Relaxed surfaces of KTa4BTe4 (Ima2)

Miller indices refer to the conventional cell with roughly a = 4.8 Å, b = 20.1 Å, c = 11.2 Å. A slab's termination, or an adsorbate's site, needn't be the most stable one. Unless it was free, the lattice is the bulk crystal's, which may come from another functional.

A (011) slab (4 B, 4 K, 16 Ta and 16 Te atoms), relaxed in r2SCAN with the first 16 atoms held:
40
Lattice="4.7394 0 0 2.3697 11.5533 0 0 0 33.2525" pbc="T T F"
Te 3.555 1.67 12.158
Ta 3.555 7.265 13.013
Ta 3.555 4.269 13.364
Ta 5.924 5.838 13.818
Te 5.924 8.664 14.114
Te 1.185 3.157 14.803
K 3.555 0.439 15.371
Te 3.555 6.056 15.584
Te 3.555 10.656 17.668
Te 3.555 2.024 18.476
K 3.555 5.411 19.084
Te 5.924 8.068 19.128
Ta 5.924 10.895 19.471
Ta 1.185 0.911 19.901
Ta 3.555 9.488 20.265
Te 1.185 3.52 21.116
Te 3.555 5.108 7.817
Te 5.924 7.976 8.583
Te 1.185 2.477 9.243
K 5.924 11.367 9.276
Ta 1.185 5.312 9.557
Ta 3.555 6.898 10.021
Ta 3.555 3.914 10.391
Te 3.555 9.509 11.237
Ta 5.924 7.7 11.433
B 2.338 5.585 11.692
B 4.771 5.585 11.692
Ta 1.185 3.454 11.946
Ta 3.555 1.709 21.328
B 2.379 11.158 21.584
B 4.73 11.158 21.584
Ta 5.924 9.042 21.833
Te 3.555 7.229 22.007
Ta 1.185 1.275 22.894
Ta 3.555 9.831 23.239
Ta 5.924 11.396 23.707
Te 3.555 2.686 24.019
Te 5.924 8.686 24.706
K 3.555 6.06 25.086
Te 1.185 0.047 25.461

A (010) slab (4 B, 4 K, 16 Ta and 16 Te atoms), relaxed in r2SCAN with the first 18 atoms held:
40
Lattice="4.7394 0 0 0 11.353 0 0 0 33.1791" pbc="T T F"
Ta 1.185 1.98 12.377
Ta 3.555 9.39 12.366
Te 1.185 7.701 13.044
Te 3.555 3.627 13.055
Ta 3.555 0.815 13.521
Ta 1.185 10.534 13.522
Te 1.185 1.522 15.197
Te 3.555 9.84 15.192
K 3.555 6.357 15.336
K 3.555 0.681 17.843
Te 3.555 4.164 17.988
Te 1.185 7.198 17.982
Ta 1.185 4.858 19.657
Ta 3.555 6.492 19.658
Te 1.185 2.025 20.135
Te 3.555 9.303 20.124
Ta 3.555 3.713 20.813
Ta 1.185 7.657 20.802
Te 3.555 1.487 7.942
Te 1.185 9.848 7.907
K 1.185 6.356 8.036
Ta 1.185 0.811 9.574
Ta 3.555 10.518 9.6
Te 1.185 3.622 10.062
Te 3.555 7.671 10.087
Ta 3.555 1.962 10.747
Ta 1.185 9.387 10.746
B 0.023 0.008 11.555
B 2.346 0.008 11.555
B 0.023 5.684 21.624
B 2.346 5.684 21.624
Ta 1.185 3.711 22.433
Ta 3.555 7.639 22.432
Te 3.555 1.995 23.092
Te 1.185 9.298 23.117
Ta 3.555 4.841 23.58
Ta 1.185 6.488 23.605
K 1.185 0.679 25.143
Te 3.555 7.163 25.237
Te 1.185 4.172 25.272

A (110) slab (6 B, 6 K, 24 Ta and 24 Te atoms), relaxed in r2SCAN with the first 22 atoms held:
60
Lattice="11.353 0 0 -5.6765 10.3379 0 0 0 29.0802" pbc="T T F"
Te 1.522 2.184 12.074
B 5.688 8.708 12.393
Te 7.198 4.895 12.712
Ta 4.858 6.525 13.096
Te 2.025 6.991 13.206
Ta -3.696 7.639 13.359
Ta 3.713 9.223 13.732
Te -2.05 9.894 13.89
Ta 0.815 0.009 13.996
Te 9.84 1.635 14.379
K 6.357 1.776 14.413
B 5.688 8.165 14.7
K 0.681 4.216 14.987
Te 4.164 4.357 15.02
Ta 6.492 5.983 15.403
Te -2.05 6.437 15.51
Ta 3.713 7.107 15.668
Ta -3.696 8.691 16.041
Te 2.025 9.339 16.194
Ta 4.858 9.805 16.303
Te 1.522 1.097 16.687
B 5.688 7.622 17.006
Te 7.176 6.116 7.962
Te 2.177 8.154 8.387
B 5.719 9.647 8.36
Ta 4.914 7.625 8.586
Ta -3.716 8.713 8.859
Te 3.55 0.658 9.08
Ta 3.798 10.265 9.196
Ta 0.82 1.019 9.478
Te -1.437 2.68 9.521
K 6.411 2.939 9.581
K 0.663 5.431 10.182
B 5.702 9.199 10.283
Te 4.161 5.443 10.367
Ta 6.505 7.04 10.83
Te -2.036 7.544 10.876
Ta 3.71 8.176 11.08
Te 7.708 0.107 11.493
Ta -3.684 9.773 11.475
Ta 10.539 0.554 11.728
Te 7.201 3.715 17.548
Ta 4.892 5.496 17.649
Ta 7.607 6.576 17.9
Te 2.013 5.809 17.974
Ta 3.757 8.138 18.273
Ta -4.86 9.238 18.539
Te -1.956 8.724 18.574
Te 9.808 0.607 19.013
B 5.697 7.067 19.456
K 6.326 0.582 19.706
Ta 6.499 4.971 19.931
K 1.106 2.779 20.02
Ta 3.747 6.066 20.136
Ta -3.663 7.625 20.472
Ta 4.847 8.824 20.695
Te 4.458 3.637 21.203
Te -2.737 5.335 21.597
Te 2.504 7.905 21.738
Te -4.294 9.861 21.923

A (021) slab (6 B, 6 K, 24 Ta and 24 Te atoms), relaxed in r2SCAN with the first 33 atoms held:
60
Lattice="4.7394 0 0 0 30.3412 0 0 0 30.545" pbc="T T F"
Ta 3.555 10.522 12.203
Ta 1.185 6.581 12.429
Te 1.185 12.203 12.788
K 1.185 15.76 12.892
Te 3.555 4.954 13.218
Ta 1.185 28.605 13.255
Ta 1.185 9.435 13.429
Ta 3.555 26.981 13.361
Ta 3.555 7.804 13.511
Te 1.185 1.126 13.554
Te 3.555 24.197 13.957
Ta 3.555 29.826 14.34
Ta 1.185 25.91 14.57
K 1.185 21.67 14.781
Te 3.555 10.217 15.028
Te 1.185 7.221 15.235
Te 1.185 18.27 15.31
B 0 27.923 15.275
B 2.37 27.923 15.275
Te 3.555 15.245 15.499
Ta 1.185 29.94 15.968
Ta 3.555 26 16.194
Te 3.555 1.28 16.553
K 3.555 4.837 16.657
Ta 3.555 17.682 17.02
Te 1.185 24.373 16.983
Ta 1.185 16.059 17.126
Ta 3.555 28.854 17.194
Te 3.555 20.544 17.319
Ta 1.185 27.223 17.277
Te 1.185 13.274 17.722
Ta 1.185 18.904 18.105
Ta 3.555 14.987 18.335
Te 1.185 9.771 7.819
Te 3.555 6.783 7.988
Ta 3.555 9.204 9.457
Ta 1.185 7.55 9.586
Te 3.555 12.03 9.792
Te 1.185 4.757 10.199
Ta 1.185 10.415 10.578
Ta 3.555 6.487 10.81
K 3.555 2.255 11.097
B 2.405 8.509 11.487
B 4.704 8.509 11.487
Te 3.555 29.167 11.55
Te 1.185 26.2 11.747
K 3.555 10.964 18.358
Te 1.185 29.623 18.798
Te 3.555 26.62 19.026
B 2.426 17.003 19.053
B 4.684 17.003 19.053
Ta 3.555 19.028 19.725
Ta 1.185 15.09 19.943
Te 1.185 20.74 20.31
K 1.185 24.279 20.282
Te 3.555 13.455 20.775
Ta 1.185 17.948 20.941
Ta 3.555 16.293 21.072
Te 3.555 18.712 22.546
Te 1.185 15.73 22.712

A (031) slab (4 B, 4 K, 16 Ta and 16 Te atoms), relaxed in r2SCAN with the first 15 atoms held:
40
Lattice="4.7394 0 0 2.3697 19.7804 0 0 0 29.1396" pbc="T T F"
Te 5.924 13.658 12.234
K 3.555 3.551 12.389
Ta 1.185 8.07 12.952
Ta 5.924 11.063 13.39
Te 3.555 0.314 13.555
Ta 3.555 9.478 13.782
Te 3.555 6.624 14.036
Te 3.555 17.16 14.316
Te 3.555 12.135 14.811
Te 1.185 2.929 15.095
Ta 1.185 0.062 15.346
Te 1.185 9.233 15.584
Ta 5.924 18.269 15.759
Ta 3.555 1.468 16.178
Te 5.924 15.649 16.874
Te 5.924 10.324 7.821
Te 3.555 7.423 8.554
Te 3.555 12.916 9.328
Ta 3.555 10.079 9.54
Ta 1.185 8.48 9.977
Ta 5.924 11.484 10.404
Te 1.185 5.851 11.11
Ta 3.555 7.673 11.383
B 2.398 9.785 11.662
B 4.711 9.785 11.662
K 5.924 17.02 11.865
Ta 3.555 11.898 11.983
Ta 3.555 17.447 17.157
K 3.555 7.107 17.262
B 2.423 19.562 17.471
B 4.686 19.562 17.471
Ta 1.185 1.897 17.746
K 3.555 13.496 17.947
Te 3.555 3.69 17.996
Ta 5.924 17.855 18.711
Ta 3.555 1.07 19.146
Ta 3.555 19.251 19.589
Te 3.555 16.409 19.842
Te 1.185 2.127 20.576
Te 5.924 19.01 21.307

A (013) slab (6 B, 6 K, 24 Ta and 24 Te atoms), relaxed in r2SCAN with the first 32 atoms held:
60
Lattice="4.7394 0 0 2.3697 30.7169 0 0 0 30.7023" pbc="T T F"
Te 3.555 5.955 12.466
Ta 3.555 0.32 12.807
Te 3.555 16.328 13.204
Ta 3.555 13.467 13.283
Ta 3.555 3.269 13.438
K 5.924 26.765 13.474
Ta 1.185 11.88 13.582
Ta 1.185 1.659 13.741
Te 3.555 29.52 13.811
Ta 1.185 14.815 14.195
Te 1.185 9.186 14.547
Te 1.185 4.239 14.931
Ta 3.555 10.955 14.921
K 3.555 19.338 14.87
Te 3.555 24.76 15.218
B 2.37 13.038 15.373
B 4.739 13.038 15.373
Te 3.555 1.297 15.484
Ta 3.555 15.116 15.801
Te 5.924 21.84 15.767
Te 5.924 16.893 16.185
Ta 1.185 11.258 16.526
Te 5.924 27.266 16.924
Ta 5.924 24.406 17.003
K 1.185 6.986 17.193
Ta 1.185 14.207 17.157
Ta 3.555 22.818 17.301
Te 3.555 9.742 17.53
Ta 3.555 12.597 17.46
Ta 3.555 25.753 17.914
Te 3.555 20.124 18.266
K 5.924 30.277 18.589
Te 3.555 2.904 7.825
Te 3.555 30.682 8.378
Ta 1.185 2.544 9.541
Te 1.185 5.379 9.474
Ta 3.555 0.928 9.853
Ta 3.555 3.886 10.487
Te 5.924 28.971 10.812
Ta 1.185 0.009 11.213
K 1.185 8.366 11.213
Te 1.185 13.84 11.532
B 2.35 2.1 11.634
B 4.759 2.1 11.634
Te 3.555 10.887 12.047
Ta 1.185 4.191 12.084
Ta 5.924 21.885 18.643
Te 3.555 15.192 18.662
B 2.351 23.978 19.092
B 4.758 23.978 19.092
Te 1.185 12.225 19.199
Ta 5.924 26.056 19.505
Te 3.555 27.889 19.886
Ta 3.555 22.205 20.23
K 3.555 18.031 20.808
Ta 3.555 25.159 20.86
Ta 5.924 23.532 21.179
Te 5.924 20.649 21.262
Te 5.924 26.123 22.341
Te 3.555 23.178 22.898

A (051) slab (6 B, 6 K, 24 Ta and 24 Te atoms), relaxed in r2SCAN with the first 32 atoms held:
60
Lattice="4.7394 0 0 2.3697 30.1136 0 0 0 31.0151" pbc="T T F"
Te 3.555 24.051 12.583
Te 3.555 18.456 12.883
Ta 1.185 12.293 13.144
Ta 1.185 9.273 13.287
Ta 3.555 21.286 13.379
K 3.555 4.729 13.602
Ta 3.555 10.813 13.832
Ta 5.924 22.825 13.926
Ta 5.924 19.82 14.086
K 5.924 28.655 14.067
Te 3.555 13.618 14.332
Te 3.555 8.061 14.629
Te 5.924 25.319 15.305
Te 3.555 1.776 15.367
Ta 3.555 23.541 15.393
B 2.37 21.412 15.507
B 4.739 21.412 15.507
Te 1.185 10.919 15.648
Ta 3.555 19.28 15.609
Te 5.924 17.463 15.683
Te 1.185 4.638 16.376
Te 3.555 29.156 16.677
Ta 5.924 22.994 16.937
Ta 5.924 19.973 17.081
Ta 1.185 1.872 17.173
K 3.555 15.43 17.395
Ta 3.555 21.513 17.625
Ta 3.555 3.412 17.72
Ta 3.555 0.407 17.88
K 3.555 9.242 17.86
Te 3.555 24.319 18.126
Te 3.555 18.761 18.423
Te 1.185 10.527 7.825
Te 3.555 13.358 8.81
Te 3.555 7.817 9.087
Ta 3.555 10.611 9.552
Ta 1.185 12.154 10.146
Ta 1.185 9.121 10.291
K 5.924 17.89 10.49
Te 1.185 14.645 11.546
Ta 3.555 12.858 11.607
Te 5.924 21.215 11.565
B 2.412 10.718 11.693
B 4.697 10.718 11.693
Ta 3.555 8.587 11.82
Te 1.185 6.746 11.894
Te 3.555 5.942 19.085
Ta 1.185 4.128 19.177
B 2.306 1.995 19.311
B 4.803 1.995 19.311
Te 5.924 21.6 19.417
Te 5.924 28.13 19.447
Ta 3.555 29.966 19.405
Ta 3.555 3.577 20.706
Ta 3.555 0.548 20.844
K 3.555 26.207 20.969
Ta 1.185 2.087 21.45
Te 1.185 4.882 21.915
Te 3.555 29.458 22.232
Te 3.555 2.177 23.175

A (101) slab (6 B, 6 K, 24 Ta and 24 Te atoms), relaxed in r2SCAN with the first 25 atoms held:
60
Lattice="11.7938 0 0 -5.3772 10.4967 0 0 0 29.2977" pbc="T T F"
Ta 0.014 1.594 12.136
Te 5.168 5.605 12.154
B 1.899 3.107 12.471
Ta 2.398 5.472 12.804
Te -4.179 9.587 12.771
Te -0.229 6.591 12.978
Ta 4.212 3.125 13.245
K 8.247 6.247 13.823
Ta 0.076 3.887 13.874
Te 4.515 0.409 14.146
Ta 1.888 1.518 14.323
Te 3.109 7.934 14.34
B 2.375 3.886 14.658
Te 10.914 1.43 14.957
Ta 4.253 5.409 14.991
Te 6.447 3.58 15.164
Ta 1.337 5.953 15.432
K 7.653 0.47 16.009
Ta 3.901 2.619 16.061
Te -1.218 4.983 16.333
Ta 0.967 3.152 16.51
Te 6.12 7.163 16.527
B 2.851 4.664 16.845
Te 2.15 0.648 17.144
Ta 3.351 7.03 17.177
Te 4.107 3.882 7.646
Te -1.144 4.842 8.384
Ta 1.465 3.889 8.528
B 1.097 1.729 8.643
Ta 3.254 1.584 8.977
K 7.209 4.802 9.285
Ta -0.798 2.332 9.56
Te -1.888 9.365 9.605
Te 2.128 6.325 9.9
Ta 0.994 0.029 10.032
Te 4.65 10.326 10.315
B 1.477 2.388 10.45
Ta 3.328 3.858 10.651
Te 5.514 2.022 10.754
Ta 0.383 4.397 11.09
K 1.31 9.36 11.471
Ta 2.979 1.064 11.73
Te 9.6 3.392 11.883
Te 0.662 8.188 17.348
Ta 5.103 4.659 17.563
Ta 1.053 5.418 18.188
Ta 2.847 3.115 18.617
K -2.543 7.711 18.682
Te 5.526 2.025 18.764
B 3.345 5.534 19.164
Ta 5.197 6.903 19.177
Te 0.13 2.952 19.501
Te 4.134 9.432 19.493
Ta 2.183 7.491 19.587
Ta 4.785 4.215 20.353
K 8.605 2.466 20.477
Ta 1.919 4.682 20.753
Te 7.018 5.769 20.878
Te 0.277 6.783 21.397
Te 3.502 3.595 22.655

A (130) slab (6 B, 6 K, 24 Ta and 24 Te atoms), relaxed in r2SCAN with the first 27 atoms held:
60
Lattice="11.353 0 0 -5.6765 12.3205 0 0 0 29.4359" pbc="T T F"
Ta -3.696 9.571 12.287
Ta 4.858 5.931 12.617
Te 2.025 10.115 12.672
B 5.688 8.219 12.783
Te 2.025 6.322 12.893
Ta 4.858 10.506 12.948
Ta 7.657 6.866 13.278
K 0.681 3.082 13.506
Te 4.164 3.2 13.589
Te -4.155 11.874 13.914
Ta 3.713 8.195 14.216
Ta 6.492 4.565 14.553
Te -2.05 8.757 14.614
B 5.688 6.851 14.718
Te -2.05 4.945 14.822
Ta 6.492 9.138 14.883
Ta 3.713 5.508 15.22
Te 7.198 1.828 15.522
Te 4.164 10.502 15.847
K 0.681 10.621 15.93
Ta 7.657 6.837 16.158
Ta 4.858 3.196 16.488
Te 2.025 7.381 16.543
B 5.688 5.484 16.653
Te 2.025 3.587 16.764
Ta 4.858 7.771 16.819
Ta 7.657 4.131 17.148
Te 7.155 7.485 7.687
Ta 4.897 8.619 8.831
Te 2.155 9.206 8.844
B 5.684 10.59 9.376
K 0.688 6.183 9.509
Ta -3.742 9.553 9.473
Te 4.193 5.938 9.669
Ta 3.774 10.838 10.402
Te -2.153 11.592 10.529
Ta 6.503 7.251 10.707
Te -2.041 7.725 10.924
B 5.688 9.451 10.985
Ta -4.887 11.764 11.044
Ta 3.703 8.206 11.368
Te 9.873 0.97 11.72
Te 7.206 4.552 11.652
K 6.323 1.073 11.884
K 0.694 0.25 17.587
Te 7.162 9.085 17.879
Ta 3.778 5.49 18.025
Ta 6.508 1.89 18.231
Te 4.333 0.233 18.44
Te -2.038 5.992 18.632
B 5.702 4.011 18.682
Ta 6.463 6.383 18.691
Ta 3.715 2.876 18.968
Te 8.91 1.748 19.526
Ta 7.658 4.156 19.922
Te 4.122 7.569 19.992
K 0.837 6.002 20.534
Ta 4.915 4.979 20.615
Te 2.879 3.36 21.511
Te 6.934 4.852 22.424

A (130) slab (10 B, 10 K, 40 Ta and 40 Te atoms), relaxed in r2SCAN with the first 27 atoms held:
100
Lattice="11.353 0 0 -5.6765 12.3205 0 0 0 37.1776" pbc="T T F"
Ta 7.657 6.837 16.158
Ta 4.858 3.196 16.488
Te 2.025 7.381 16.543
B 5.688 5.484 16.653
Te 2.025 3.587 16.764
Ta 4.858 7.771 16.819
Ta 7.657 4.131 17.148
K 0.681 0.347 17.376
Te 4.164 0.465 17.46
Te -4.155 9.139 17.785
Ta 3.713 5.46 18.087
Ta 6.492 1.83 18.424
Te -2.05 6.023 18.485
B 5.688 4.117 18.589
Te 9.303 2.21 18.693
Ta 6.492 6.403 18.753
Ta 3.713 2.773 19.09
Te 1.522 11.414 19.392
Te 4.164 7.768 19.717
K 0.681 7.886 19.801
Ta 7.657 4.102 20.029
Ta 4.858 0.462 20.359
Te 2.025 4.646 20.414
B 5.688 2.749 20.524
Te 2.025 0.852 20.635
Ta 4.858 5.037 20.69
Ta 7.657 1.397 21.019
Te 7.264 7.536 7.674
Ta 4.992 8.619 8.827
Te 2.273 9.254 8.754
B 5.785 10.581 9.397
K 0.75 6.228 9.472
Ta -3.641 9.546 9.517
Te 4.267 5.955 9.64
Ta 3.855 10.856 10.38
Te -2.086 11.615 10.526
Ta 6.564 7.252 10.729
Te -1.975 7.723 10.972
B 5.757 9.458 11.008
Ta -4.81 11.772 11.066
Ta 3.762 8.21 11.35
Te 9.958 1.02 11.595
Te 7.238 4.558 11.656
K 6.404 1.118 11.981
Ta -3.65 9.546 12.359
Te 2.075 10.169 12.55
Ta 4.89 5.933 12.612
B 5.72 8.251 12.732
Te 2.026 6.329 12.842
Ta 4.897 10.489 12.975
Ta 7.676 6.864 13.3
K 0.621 3.1 13.594
Te 4.155 3.195 13.569
Te -4.126 11.924 13.865
Ta 3.737 8.195 14.203
Ta 6.493 4.57 14.561
Te -2.016 8.766 14.655
Te -2.034 4.949 14.84
B 5.697 6.828 14.762
Ta 6.501 9.138 14.894
Ta 3.733 5.513 15.212
Te 7.202 1.827 15.508
Te 4.156 10.526 15.835
K 0.698 10.648 15.903
K 6.365 9.885 21.263
Te -1.534 9.985 21.382
Te 7.196 6.401 21.696
Ta 3.733 2.722 21.959
Ta 0.836 11.406 22.236
Te 9.324 3.299 22.351
B 5.7 1.355 22.472
Ta 6.493 3.664 22.618
Te 3.674 11.778 22.567
Ta 3.731 0.032 22.924
Te 1.596 8.585 23.251
Te 4.15 5.031 23.626
K 0.606 5.052 23.794
Ta 7.689 1.385 23.854
B 5.722 0.135 24.183
Ta -0.734 10.13 24.173
Te 2.077 1.812 24.447
Ta 4.894 2.314 24.533
Te -3.626 10.298 24.77
Ta 1.962 11.048 24.769
K 6.498 6.995 25.35
Te 7.195 3.587 25.634
Ta -1.789 12.287 25.761
Ta 0.943 8.726 25.938
Te 9.377 0.501 26.298
Ta 6.509 0.883 26.38
B 0.126 10.828 26.41
Te -1.089 6.973 26.485
Ta -1.781 9.614 26.754
Te 3.248 8.49 27.386
Ta 2.104 10.958 27.581
Te 4.201 1.991 27.792
K 0.897 0.028 28.128
Ta -0.636 11.749 28.369
Te -2.517 10.019 29.346
Te 1.452 11.674 30.095

A (141) slab (8 B, 8 K, 32 Ta and 32 Te atoms), relaxed in r2SCAN with the first 46 atoms held:
80
Lattice="12.3026 0 0 -2.4998 13.333 0 0 0 31.9725" pbc="T T F"
Ta 4.796 9.418 12.213
Ta 8.435 7.193 12.292
Ta 3.883 6.764 12.803
Ta 6.447 5.19 12.854
B 6.162 7.592 13.082
K 11.561 2.419 13.274
K 1.997 12.426 13.28
Te 8.925 12.108 13.433
Te 1.412 5.244 13.518
Te 6.186 2.312 13.61
Te 2.325 8.921 13.817
Ta 7.36 9.587 13.778
Ta 4.027 4.167 14.028
Te 9.041 4.831 13.977
Te 5.212 11.436 14.198
Te 9.954 8.525 14.29
Te 2.473 1.648 14.382
B 5.249 6.157 14.733
Ta 7.522 6.995 15.017
Ta 4.939 8.566 14.955
Ta 2.97 6.548 15.514
Ta 6.61 4.324 15.593
Ta 2.057 3.894 16.104
Ta 4.621 2.321 16.155
B 4.336 4.722 16.383
K 0.172 9.557 16.581
K 7.236 12.883 16.575
Te 7.099 9.239 16.734
Te -0.414 2.375 16.819
Te 1.861 12.776 16.911
Te 0.499 6.052 17.118
Ta 5.534 6.717 17.079
Ta 2.201 1.298 17.329
Te 7.216 1.962 17.277
Te 3.386 8.567 17.498
Te 8.129 5.655 17.591
Te -1.852 12.112 17.682
B 3.423 3.288 18.033
Ta 5.697 4.125 18.318
Ta 3.114 5.697 18.255
Ta 1.144 3.679 18.814
Ta 4.784 1.454 18.894
Ta 0.231 1.025 19.405
Ta 0.296 12.784 19.455
B 2.51 1.853 19.684
K 5.41 10.013 19.875
Te 6.266 7.594 7.74
Ta 8.242 8.087 9.626
Ta 5.755 9.615 9.579
K 6.601 2.09 10.148
K 1.067 5.667 10.079
Te 3.311 8.209 10.134
Te 8.07 5.258 10.241
B 7.785 10.153 10.194
Te 4.345 11.933 10.392
Te -1.41 7.962 10.513
Ta 5.848 7.015 10.733
Te 4.27 4.495 11.039
B 7.01 8.921 11.54
Ta 6.772 11.347 11.715
Ta 9.267 9.832 11.771
K 10.575 6.585 19.933
Te 5.264 6.346 20.054
Ta 3.718 3.833 20.37
Ta -2.048 11.815 20.49
Te 7.585 12.613 20.466
Te 10.937 3.179 20.611
Te 2.75 12.15 20.802
Te 1.593 5.641 20.884
Te 6.251 2.686 20.986
B 1.512 0.321 21.416
Ta 3.813 1.235 21.541
Ta 1.34 2.791 21.487
Te -1.02 9.59 21.676
Ta 11.642 0.926 22.028
Ta 0.359 11.898 22.14
Ta 1.826 0.955 23.623
Te 3.292 3.265 23.551
Te 11.66 1.102 24.713
Te 0.681 12.276 24.79

A (121) slab (6 B, 6 K, 24 Ta and 24 Te atoms), relaxed in r2SCAN with the first 28 atoms held:
60
Lattice="11.7938 0 0 4.5121 11.4453 0 0 0 29.458" pbc="T T F"
Ta 11.721 5.256 12.161
K 3.368 1.432 12.408
Te 6.629 2.855 12.352
Ta 7.894 7.747 12.601
Ta 9.397 3.396 12.694
B 9.408 5.836 12.675
Te 5.338 6.432 12.761
Ta 10.809 7.733 13.302
K 14.803 9.166 13.414
Te 12.023 2.816 13.656
Te 6.327 10.034 13.696
Ta 7.523 5.116 14.047
Te 13.003 6.421 14.587
Ta 10.457 5.115 14.744
B 8.932 7.005 14.68
Ta 8.955 9.445 14.663
Te 11.724 10.028 14.981
Ta 6.632 7.605 15.185
Te 8.707 3.017 15.551
Te 4.201 0.751 15.802
Ta 10.769 7.594 16.172
K 2.416 3.769 16.419
Te 5.676 5.193 16.364
Ta 6.941 10.084 16.612
Ta 8.445 5.734 16.705
B 8.456 8.174 16.686
Te 4.386 8.77 16.772
Ta 9.857 10.071 17.313
Te 10.607 7.259 7.627
Te 6.415 4.016 8.615
Ta 8.821 5.429 8.685
B 10.196 3.786 9.155
Ta 11.677 5.385 9.351
K 4.061 6.547 9.394
Te 7.317 7.706 9.646
Ta 8.457 2.862 10.113
Te 2.074 3.917 10.324
Ta 9.9 7.135 10.674
Ta 11.325 2.845 10.773
B 9.826 4.771 10.814
Te 12.705 7.632 10.883
Ta 7.551 5.298 11.208
Te 9.685 0.656 11.306
Te 9.671 9.862 11.783
K 9.219 0.26 17.687
Te 11.042 5.178 17.763
Ta 6.632 7.46 17.996
Ta 3.504 0.291 18.477
Ta 9.457 7.474 18.663
Te 12.053 8.715 18.786
B 7.933 9.457 18.817
Te 0.941 1.181 18.903
Ta 5.68 9.874 19.038
Te 5.927 1.015 19.524
Te 7.731 5.474 19.837
Ta 9.816 9.83 20.081
Ta 7.503 8.121 20.631
K 11.37 6.205 21.434
Te 4.941 8.688 21.353
Te 9.285 8.865 22.58

A (121) slab (10 B, 10 K, 40 Ta and 40 Te atoms), relaxed in r2SCAN with the first 28 atoms held:
100
Lattice="11.7938 0 0 4.5121 11.4453 0 0 0 37.4801" pbc="T T F"
Ta 10.769 7.594 16.172
K 2.416 3.769 16.419
Te 5.676 5.193 16.364
Ta 6.941 10.084 16.612
Ta 8.445 5.734 16.705
B 8.456 8.174 16.686
Te 4.386 8.77 16.772
Ta 9.857 10.071 17.313
K 9.339 0.059 17.425
Te 0.863 0.927 17.707
Te 11.071 5.154 17.667
Ta 6.571 7.454 18.058
Te 12.051 8.759 18.598
Ta 3.49 0.338 18.674
B 7.979 9.343 18.691
Ta 9.505 7.453 18.755
Te 6.26 0.921 18.992
Ta 5.68 9.942 19.196
Te 7.754 5.355 19.562
Te 3.249 3.089 19.813
Ta 9.816 9.932 20.184
K 13.257 6.107 20.43
Te 4.724 7.53 20.375
Ta 1.477 0.977 20.624
Ta 7.492 8.072 20.716
B 7.503 10.512 20.697
Te 15.228 11.108 20.783
Ta 4.393 0.963 21.324
Te 10.611 7.142 7.566
Te 6.408 3.965 8.615
Ta 8.797 5.398 8.703
B 10.165 3.755 9.196
Ta 11.659 5.345 9.369
K 4.045 6.491 9.422
Te 7.309 7.673 9.633
Ta 8.425 2.827 10.149
Te 2.037 3.828 10.264
Ta 9.887 7.101 10.686
Ta 11.292 2.797 10.806
B 9.806 4.737 10.849
Te 12.699 7.579 10.872
Te 9.667 0.587 11.218
Ta 7.532 5.284 11.23
Te 9.681 9.825 11.76
Ta 11.696 5.236 12.206
K 3.415 1.384 12.345
Te 6.619 2.815 12.355
B 9.404 5.793 12.633
Ta 7.887 7.734 12.605
Ta 9.363 3.4 12.758
Te 5.3 6.439 12.77
Ta 10.809 7.706 13.303
K 14.783 9.221 13.404
Te 12.01 2.735 13.6
Te 6.327 10.045 13.679
Ta 7.511 5.123 14.062
Te 13.028 6.402 14.57
B 8.925 7.018 14.722
Ta 8.955 9.424 14.661
Ta 10.455 5.108 14.753
Te 11.73 10.023 14.967
Ta 6.641 7.614 15.19
Te 8.694 2.998 15.578
Te 4.207 0.754 15.787
K 8.351 2.423 21.444
Te 10.119 7.492 21.706
Te 11.679 3.301 21.757
Ta 5.625 9.801 22.056
Te 11.121 11.086 22.628
B 2.511 0.262 22.712
Ta 2.563 2.692 22.652
Ta 8.548 9.797 22.754
Te 5.336 3.311 23.094
Ta 11.998 0.828 23.159
Te 6.785 7.684 23.585
Te 2.271 5.51 23.87
Ta 4.372 0.815 24.168
B 2.087 1.305 24.486
Te 15.512 9.931 24.487
Ta 12.384 3.228 24.575
K 12.107 8.407 24.598
Ta 6.525 10.396 24.677
Te 9.691 2.173 24.99
Ta 3.419 3.216 25.278
Te 9.092 9.858 25.796
K 7.287 5.071 25.926
Ta 12.021 0.738 25.99
Ta 13.422 4.964 26.511
Ta 3.01 0.708 26.635
Te 5.634 1.943 26.804
B 1.536 2.696 26.828
Ta 11.12 3.205 27.123
Te 10.964 5.953 27.225
Te 3.869 5.773 27.841
Te 5.788 10.203 27.878
Ta 3.423 3.082 28.077
Ta 1.089 1.396 28.659
K 9.392 10.82 29.438
Te 10.42 2.147 29.509
Te 2.921 2.104 30.576

A (001) slab (4 B, 4 K, 16 Ta and 16 Te atoms), relaxed in r2SCAN with the first 22 atoms held:
40
Lattice="4.7394 0 0 0 20.1252 0 0 0 28.5147" pbc="T T F"
B 0 0 11.443
B 2.37 0 11.443
K 1.185 6.284 12.112
K 3.555 13.841 12.112
Ta 1.185 1.962 12.247
Ta 3.555 18.163 12.247
Te 3.555 3.639 12.953
Te 1.185 16.487 12.953
Ta 3.555 0.819 13.412
Ta 1.185 19.306 13.412
Te 3.555 8.577 13.457
Te 1.185 11.548 13.457
Te 1.185 1.497 15.058
Ta 1.185 9.255 15.145
Ta 3.555 10.87 15.145
Te 3.555 18.628 15.058
Te 1.185 6.429 15.595
Te 3.555 13.696 15.595
Ta 3.555 8.099 16.29
Ta 1.185 12.026 16.29
B 0 10.063 17.119
B 2.37 10.063 17.119
Te 3.555 1.495 7.831
Te 1.185 18.631 7.831
Ta 1.185 0.819 9.459
Ta 3.555 19.306 9.459
Te 1.185 3.623 9.907
Te 3.555 16.502 9.907
Ta 3.555 1.971 10.625
Ta 1.185 18.154 10.625
K 1.185 3.915 17.685
K 3.555 16.21 17.685
Ta 1.185 8.105 17.91
Ta 3.555 12.02 17.91
Te 3.555 6.383 18.631
Te 1.185 13.743 18.631
Ta 3.555 9.234 19.081
Ta 1.185 10.891 19.081
Te 1.185 8.564 20.71
Te 3.555 11.561 20.71
